Relaxed structures from a DFT study of Fe on Si's site at the perfect screw dislocation in Si (Fd-3m)

They can include metastable forms and reference structures, such as a clean host or a free molecule. Learned potentials proposed many of the starting structures, and made any amorphous part.

The defect in the perfect supercell (FeSi575, charge -2, net moment 4.5 μB), relaxed in r2SCAN:
576
Lattice="20.0042 -18.8602 0 20.0042 18.8602 0 0 0 15.3993" pbc="T T T"
Si 20.005 -16.503 0.001
Si 22.227 -15.717 0
Si 15.56 -13.359 0.001
Si 22.229 -13.359 0
Si 17.783 -12.573 0.001
Si 24.451 -12.573 -0.001
Si 11.115 -10.216 0.001
Si 17.783 -10.215 0
Si 24.453 -10.215 -0.001
Si 13.338 -9.43 0.001
Si 20.006 -9.43 -0.001
Si 13.337 -7.072 0
Si 20.005 -7.072 -0.001
Si 26.668 -7.068 0.008
Si 8.892 -6.286 0.001
Si 15.56 -6.286 -0.001
Si 22.228 -6.287 -0.001
Si 8.892 -3.928 0
Si 15.56 -3.929 -0.001
Si 22.23 -3.929 -0.001
Si 4.445 -3.143 0.001
Si 11.114 -3.142 0
Si 17.783 -3.143 -0.001
Si 24.453 -3.145 -0.001
Si 4.446 -0.785 0.001
Si 11.115 -0.784 -0.001
Si 17.783 -0.786 -0.001
Si 24.453 -0.787 0
Si 31.113 -0.78 0.01
Si 37.786 -0.788 0.001
Si -0.001 -0.001 0.001
Si 6.669 0.001 0
Si 13.337 0.002 -0.001
Si 20.006 0 -0.001
Si 26.676 -0.001 -0.001
Si 33.34 -0.001 -0.001
Si 6.67 2.358 -0.001
Si 13.337 2.36 -0.001
Si 20.005 2.358 -0.001
Si 26.674 2.357 0.001
Si 33.342 2.356 0.002
Si 8.892 3.146 -0.001
Si 15.56 3.145 -0.001
Si 22.228 3.144 0
Si 28.896 3.145 0.001
Si 35.564 3.144 0.001
Si 15.558 5.502 -0.001
Si 22.227 5.502 0
Si 28.896 5.502 0.001
Si 11.115 6.296 -0.001
Si 17.781 6.289 0
Si 24.45 6.287 0.001
Si 31.119 6.287 0.001
Si 17.779 8.647 -0.001
Si 24.45 8.645 0.001
Si 13.344 9.438 0.011
Si 20.003 9.431 0.001
Si 26.673 9.431 0.001
Si 13.344 11.785 0.006
Si 20.004 11.789 0
Si 26.674 11.789 0.001
Si 15.555 12.565 0.012
Si 22.227 12.573 0.001
Si 22.226 14.931 0.001
Si 17.774 15.714 0.001
Si 18.893 -15.717 1.926
Si 18.894 -13.36 1.926
Si 25.564 -13.358 1.924
Si 14.449 -12.573 1.926
Si 21.116 -12.573 1.925
Si 14.449 -10.215 1.926
Si 21.117 -10.216 1.925
Si 27.788 -10.212 1.922
Si 10.003 -9.429 1.926
Si 16.671 -9.43 1.925
Si 23.339 -9.43 1.924
Si 10.004 -7.072 1.925
Si 16.671 -7.072 1.924
Si 23.333 -7.072 1.928
Si 30.013 -7.067 1.915
Si 12.226 -6.286 1.925
Si 18.894 -6.287 1.924
Si 25.553 -6.287 1.928
Si 32.243 -6.295 1.921
Si 5.557 -3.928 1.925
Si 12.226 -3.928 1.924
Si 18.895 -3.93 1.924
Si 25.565 -3.929 1.925
Si 32.227 -3.935 1.916
Si 7.78 -3.142 1.925
Si 14.448 -3.142 1.924
Si 21.118 -3.144 1.924
Si 27.79 -3.147 1.919
Si 34.45 -3.147 1.921
Si 1.113 -0.785 1.926
Si 7.78 -0.785 1.925
Si 14.448 -0.785 1.924
Si 21.118 -0.786 1.924
Si 27.787 -0.787 1.925
Si 34.451 -0.789 1.924
Si 3.335 0.001 1.926
Si 10.003 0.001 1.924
Si 16.672 0 1.924
Si 23.341 0 1.924
Si 30.006 0.01 1.93
Si 36.673 -0.002 1.925
Si 3.336 2.359 1.925
Si 10.003 2.359 1.924
Si 16.671 2.358 1.924
Si 23.34 2.357 1.925
Si 30.005 2.364 1.93
Si 36.675 2.356 1.926
Si 5.558 3.145 1.924
Si 12.226 3.146 1.924
Si 18.894 3.144 1.924
Si 25.563 3.143 1.925
Si 32.23 3.144 1.926
Si 12.226 5.503 1.922
Si 18.893 5.502 1.924
Si 25.562 5.501 1.926
Si 32.23 5.501 1.926
Si 7.782 6.29 1.923
Si 14.453 6.28 1.93
Si 21.116 6.288 1.925
Si 27.785 6.288 1.926
Si 14.449 8.633 1.926
Si 21.115 8.646 1.925
Si 27.785 8.645 1.926
Si 10.007 9.435 1.92
Si 16.669 9.432 1.926
Si 23.338 9.431 1.926
Si 16.683 11.792 1.927
Si 23.34 11.789 1.926
Si 18.902 12.573 1.932
Si 25.562 12.575 1.926
Si 18.893 14.931 1.925
Si 21.115 15.717 1.926
Si 22.228 -15.716 3.85
Si 22.229 -13.359 3.85
Si 24.451 -12.572 3.849
Si 17.783 -10.216 3.85
Si 24.453 -10.214 3.849
Si 20.005 -9.43 3.85
Si 26.675 -9.428 3.847
Si 13.337 -7.072 3.85
Si 26.675 -7.07 3.848
Si 8.893 -6.286 3.85
Si 15.559 -6.286 3.849
Si 28.901 -6.289 3.843
Si 8.892 -3.928 3.85
Si 15.56 -3.929 3.849
Si 22.229 -3.929 3.849
Si 28.899 -3.93 3.847
Si 35.561 -3.93 3.848
Si 11.115 -3.142 3.85
Si 17.783 -3.144 3.848
Si 24.452 -3.144 3.849
Si 31.123 -3.146 3.844
Si 11.115 -0.785 3.849
Si 17.783 -0.787 3.848
Si 24.451 -0.786 3.85
Si 31.118 -0.787 3.85
Si 6.669 0.002 3.85
Si 13.337 0.001 3.849
Si 20.006 0 3.849
Si 26.675 -0.001 3.85
Si 33.341 -0.002 3.85
Si 6.67 2.359 3.849
Si 13.337 2.358 3.849
Si 20.005 2.358 3.849
Si 8.892 3.146 3.849
Si 22.228 3.144 3.849
Si 8.893 5.504 3.848
Si 22.228 5.501 3.85
Si 11.116 6.29 3.848
Si 11.115 8.648 3.846
Si 17.781 8.646 3.849
Si 13.339 9.432 3.847
Si 26.675 11.789 3.85
Si 15.559 12.571 3.848
Si 20.005 -16.503 3.85
Si 15.56 -13.36 3.851
Si 17.782 -12.574 3.85
Si 11.115 -10.215 3.851
Si 13.337 -9.429 3.85
Si 20.002 -7.072 3.851
Si 22.223 -6.287 3.851
Si 4.446 -3.142 3.851
Si 4.447 -0.785 3.85
Si 37.786 -0.787 3.85
Si 0 -0.001 3.851
Si 26.674 2.357 3.851
Si 33.341 2.356 3.851
Si 15.562 3.139 3.852
Si 28.895 3.149 3.854
Si 35.563 3.142 3.851
Si 15.562 5.495 3.853
Si 28.895 5.505 3.853
Si 17.783 6.287 3.85
Si 24.451 6.287 3.85
Si 31.119 6.288 3.851
Si 24.451 8.645 3.85
Si 20.005 9.431 3.851
Si 26.673 9.432 3.85
Si 13.332 11.792 3.852
Si 20.013 11.789 3.854
Si 22.233 12.574 3.854
Si 22.228 14.932 3.851
Si 17.78 15.715 3.85
Si 18.893 -15.717 5.775
Si 18.894 -13.36 5.775
Si 25.563 -13.357 5.774
Si 14.448 -12.574 5.776
Si 21.117 -12.573 5.774
Si 14.448 -10.216 5.775
Si 21.117 -10.215 5.774
Si 27.787 -10.213 5.774
Si 10.003 -9.429 5.776
Si 16.671 -9.43 5.775
Si 23.34 -9.43 5.774
Si 10.003 -7.071 5.775
Si 16.668 -7.072 5.774
Si 23.34 -7.072 5.774
Si 30.008 -7.069 5.774
Si 12.226 -6.286 5.775
Si 18.89 -6.287 5.774
Si 25.564 -6.287 5.774
Si 32.233 -6.288 5.775
Si 5.558 -3.928 5.776
Si 12.226 -3.928 5.774
Si 18.894 -3.929 5.774
Si 25.564 -3.929 5.774
Si 32.228 -3.93 5.775
Si 7.781 -3.142 5.775
Si 14.448 -3.143 5.774
Si 21.117 -3.143 5.774
Si 27.789 -3.146 5.774
Si 34.452 -3.146 5.776
Si 1.112 -0.786 5.776
Si 7.781 -0.784 5.775
Si 14.449 -0.786 5.774
Si 21.117 -0.786 5.774
Si 27.786 -0.788 5.775
Si 34.451 -0.788 5.776
Si 3.335 0.001 5.775
Si 10.004 0.002 5.774
Si 16.673 -0.004 5.774
Si 23.34 0 5.774
Si 30.009 -0.001 5.775
Si 36.674 -0.002 5.776
Si 3.336 2.358 5.775
Si 10.004 2.359 5.774
Si 16.674 2.351 5.774
Si 23.339 2.358 5.775
Si 30.007 2.357 5.776
Si 36.675 2.356 5.776
Si 5.558 3.145 5.774
Si 12.226 3.146 5.774
Si 18.895 3.143 5.774
Si 25.562 3.144 5.775
Si 32.23 3.143 5.776
Si 12.226 5.503 5.774
Si 18.894 5.501 5.775
Si 25.562 5.502 5.775
Si 32.23 5.501 5.776
Si 7.782 6.289 5.774
Si 14.45 6.287 5.774
Si 21.117 6.287 5.775
Si 27.783 6.292 5.776
Si 14.446 8.646 5.774
Si 21.117 8.644 5.775
Si 27.784 8.648 5.776
Si 10.006 9.432 5.774
Si 16.67 9.431 5.775
Si 23.34 9.431 5.776
Si 16.669 11.79 5.775
Si 23.346 11.788 5.776
Si 18.894 12.573 5.776
Si 25.567 12.575 5.776
Si 18.893 14.931 5.776
Si 21.115 15.717 5.776
Si 20.005 -16.503 7.7
Si 22.228 -15.716 7.7
Si 15.56 -13.36 7.7
Si 22.229 -13.359 7.699
Si 17.782 -12.574 7.7
Si 24.451 -12.572 7.699
Si 11.115 -10.215 7.7
Si 17.782 -10.216 7.699
Si 24.453 -10.214 7.699
Si 13.337 -9.429 7.7
Si 20.005 -9.43 7.699
Si 26.675 -9.428 7.7
Si 13.337 -7.072 7.7
Si 20.002 -7.072 7.697
Si 26.675 -7.07 7.7
Si 8.893 -6.286 7.701
Si 15.559 -6.286 7.7
Si 22.223 -6.287 7.696
Si 28.901 -6.289 7.705
Si 8.892 -3.928 7.7
Si 15.56 -3.929 7.699
Si 22.229 -3.929 7.698
Si 28.898 -3.93 7.702
Si 35.561 -3.93 7.703
Si 4.446 -3.142 7.7
Si 11.115 -3.142 7.7
Si 17.783 -3.144 7.7
Si 24.452 -3.144 7.699
Si 31.123 -3.146 7.706
Si 4.447 -0.785 7.7
Si 11.115 -0.785 7.699
Si 17.783 -0.787 7.7
Si 24.451 -0.786 7.699
Si 31.117 -0.787 7.702
Si 37.786 -0.787 7.702
Si 0 -0.001 7.701
Si 6.669 0.002 7.7
Si 13.337 0.001 7.699
Si 20.006 0 7.699
Si 26.675 -0.001 7.7
Si 33.341 -0.002 7.702
Si 6.67 2.359 7.699
Si 13.337 2.358 7.699
Si 20.005 2.358 7.7
Si 26.674 2.357 7.7
Si 33.341 2.356 7.701
Si 8.892 3.146 7.699
Si 15.562 3.139 7.696
Si 22.228 3.144 7.7
Si 28.895 3.148 7.698
Si 35.563 3.142 7.701
Si 8.893 5.504 7.699
Si 15.562 5.495 7.696
Si 22.228 5.501 7.701
Si 28.895 5.505 7.699
Si 11.116 6.29 7.699
Si 17.782 6.287 7.699
Si 24.451 6.287 7.701
Si 31.119 6.288 7.701
Si 11.115 8.648 7.701
Si 17.781 8.646 7.701
Si 24.451 8.645 7.701
Si 13.339 9.433 7.702
Si 20.005 9.43 7.7
Si 26.673 9.432 7.702
Si 13.332 11.792 7.697
Si 20.012 11.789 7.697
Si 26.675 11.789 7.702
Si 15.559 12.571 7.702
Si 22.233 12.574 7.698
Si 22.228 14.932 7.701
Si 17.78 15.715 7.702
Si 18.893 -15.717 9.625
Si 18.894 -13.36 9.625
Si 25.564 -13.358 9.624
Si 14.449 -12.573 9.625
Si 21.116 -12.573 9.624
Si 14.449 -10.215 9.625
Si 21.117 -10.216 9.624
Si 27.788 -10.212 9.625
Si 10.003 -9.429 9.626
Si 16.672 -9.43 9.625
Si 23.339 -9.43 9.624
Si 10.004 -7.072 9.626
Si 16.671 -7.072 9.624
Si 23.333 -7.072 9.619
Si 30.013 -7.067 9.633
Si 12.226 -6.286 9.625
Si 18.894 -6.287 9.624
Si 25.553 -6.288 9.62
Si 32.243 -6.295 9.629
Si 5.557 -3.928 9.626
Si 12.226 -3.928 9.625
Si 18.895 -3.93 9.624
Si 25.565 -3.929 9.623
Si 32.227 -3.935 9.634
Si 7.78 -3.142 9.625
Si 14.448 -3.142 9.624
Si 21.118 -3.144 9.624
Si 27.79 -3.147 9.63
Si 34.45 -3.148 9.63
Si 1.113 -0.786 9.626
Si 7.78 -0.785 9.625
Si 14.448 -0.785 9.624
Si 21.118 -0.786 9.624
Si 27.786 -0.787 9.624
Si 34.451 -0.789 9.627
Si 3.335 0.001 9.625
Si 10.003 0.001 9.624
Si 16.672 0 9.624
Si 23.341 -0.001 9.624
Si 30.006 0.01 9.621
Si 36.673 -0.002 9.627
Si 3.336 2.358 9.625
Si 10.003 2.359 9.624
Si 16.671 2.357 9.624
Si 23.34 2.357 9.625
Si 30.005 2.364 9.622
Si 36.675 2.356 9.626
Si 5.558 3.145 9.624
Si 12.226 3.146 9.623
Si 18.894 3.144 9.624
Si 25.563 3.143 9.625
Si 32.23 3.144 9.626
Si 12.226 5.503 9.625
Si 18.893 5.502 9.625
Si 25.562 5.501 9.626
Si 32.23 5.501 9.625
Si 7.782 6.29 9.624
Si 14.452 6.28 9.618
Si 21.116 6.288 9.625
Si 27.785 6.288 9.626
Si 14.449 8.633 9.623
Si 21.115 8.646 9.626
Si 27.785 8.645 9.626
Si 10.007 9.435 9.628
Si 16.669 9.432 9.624
Si 23.338 9.431 9.626
Si 16.682 11.792 9.624
Si 23.339 11.789 9.626
Si 18.902 12.573 9.62
Si 25.562 12.575 9.626
Si 18.892 14.931 9.627
Si 21.115 15.717 9.626
Si 22.227 -15.717 11.549
Si 22.228 -13.359 11.549
Si 17.783 -12.573 11.55
Si 24.45 -12.573 11.549
Si 17.783 -10.215 11.549
Si 24.453 -10.215 11.548
Si 20.006 -9.43 11.549
Si 13.337 -7.072 11.55
Si 20.005 -7.072 11.549
Si 26.667 -7.068 11.54
Si 15.56 -6.286 11.549
Si 22.228 -6.287 11.548
Si 8.892 -3.928 11.55
Si 15.56 -3.929 11.549
Si 22.23 -3.929 11.548
Si 11.114 -3.142 11.549
Si 17.783 -3.144 11.549
Si 24.453 -3.145 11.549
Si 11.115 -0.784 11.549
Si 17.783 -0.786 11.549
Si 24.453 -0.787 11.549
Si 31.114 -0.781 11.541
Si 6.669 0.001 11.549
Si 13.337 0.002 11.549
Si 20.006 0 11.549
Si 6.669 2.358 11.549
Si 13.337 2.36 11.549
Si 20.005 2.358 11.549
Si 8.892 3.146 11.548
Si 15.56 3.145 11.549
Si 22.228 3.144 11.549
Si 8.893 5.503 11.549
Si 15.558 5.502 11.55
Si 11.115 6.296 11.549
Si 17.781 6.289 11.549
Si 13.344 9.438 11.538
Si 13.341 11.784 11.545
Si 15.554 12.564 11.539
Si 20.005 -16.503 11.55
Si 15.56 -13.359 11.55
Si 11.115 -10.216 11.55
Si 13.338 -9.43 11.55
Si 26.675 -9.428 11.55
Si 8.892 -6.286 11.55
Si 28.889 -6.295 11.559
Si 28.905 -3.935 11.552
Si 35.556 -3.936 11.557
Si 4.445 -3.143 11.55
Si 31.125 -3.133 11.56
Si 4.446 -0.785 11.55
Si 37.786 -0.788 11.552
Si -0.001 -0.001 11.55
Si 26.676 -0.001 11.55
Si 33.34 -0.002 11.553
Si 26.674 2.357 11.55
Si 33.342 2.356 11.55
Si 28.896 3.145 11.551
Si 35.564 3.144 11.551
Si 22.227 5.502 11.55
Si 28.896 5.502 11.551
Si 24.45 6.287 11.55
Si 31.119 6.287 11.551
Si 17.779 8.647 11.551
Si 24.45 8.645 11.551
Si 11.118 8.654 11.555
Si 20.002 9.431 11.55
Si 26.673 9.431 11.551
Si 20.004 11.789 11.551
Si 26.674 11.789 11.551
Si 22.227 12.573 11.551
Si 22.226 14.931 11.551
Si 17.774 15.713 11.551
Si 18.897 -15.712 13.475
Si 18.897 -13.356 13.475
Si 25.558 -13.365 13.474
Si 14.449 -12.573 13.475
Si 21.119 -12.571 13.474
Si 14.449 -10.216 13.475
Si 21.119 -10.214 13.474
Si 27.784 -10.226 13.473
Si 10.003 -9.429 13.475
Si 16.672 -9.43 13.474
Si 23.342 -9.428 13.473
Si 29.995 -9.421 13.473
Si 10.003 -7.072 13.475
Si 16.671 -7.072 13.474
Si 23.342 -7.071 13.473
Si 29.999 -7.075 13.472
Si 12.226 -6.286 13.475
Si 18.894 -6.287 13.474
Si 25.565 -6.288 13.473
Fe 32.231 -6.284 13.476
Si 5.557 -3.928 13.475
Si 12.226 -3.928 13.474
Si 18.895 -3.929 13.473
Si 25.567 -3.93 13.474
Si 32.23 -3.916 13.476
Si 7.78 -3.142 13.475
Si 14.449 -3.142 13.474
Si 21.118 -3.144 13.473
Si 27.791 -3.147 13.474
Si 34.441 -3.133 13.475
Si 1.11 -0.788 13.475
Si 7.781 -0.784 13.474
Si 14.448 -0.785 13.473
Si 21.118 -0.786 13.474
Si 27.788 -0.789 13.475
Si 34.464 -0.78 13.475
Si 3.332 -0.002 13.475
Si 10.003 0.002 13.474
Si 16.672 0 13.473
Si 23.341 -0.001 13.474
Si 30.01 -0.001 13.475
Si 36.68 0.01 13.476
Si 3.333 2.355 13.475
Si 10.004 2.36 13.473
Si 16.671 2.357 13.473
Si 23.34 2.357 13.474
Si 30.007 2.356 13.475
Si 36.681 2.364 13.475
Si 5.554 3.14 13.474
Si 12.226 3.148 13.473
Si 18.893 3.144 13.474
Si 25.563 3.143 13.475
Si 32.23 3.142 13.475
Si 12.226 5.506 13.473
Si 18.892 5.502 13.474
Si 25.562 5.501 13.475
Si 32.23 5.5 13.475
Si 7.773 6.281 13.473
Si 14.448 6.295 13.474
Si 21.115 6.288 13.475
Si 27.784 6.288 13.475
Si 21.115 8.646 13.475
Si 27.785 8.646 13.475
Si 14.441 8.653 13.474
Si 16.665 9.434 13.475
Si 23.338 9.431 13.475
Si 16.66 11.792 13.475
Si 23.34 11.789 13.475
Si 18.885 12.571 13.475
Si 25.562 12.575 13.475
Si 18.889 14.929 13.475
Si 21.112 15.715 13.475
Si 26.675 -9.428 15.396
Si 28.89 -6.295 15.387
Si 28.906 -3.935 15.397
Si 35.557 -3.935 15.394
Si 31.125 -3.133 15.39
Si 8.893 5.503 15.397
Si 11.118 8.654 15.392
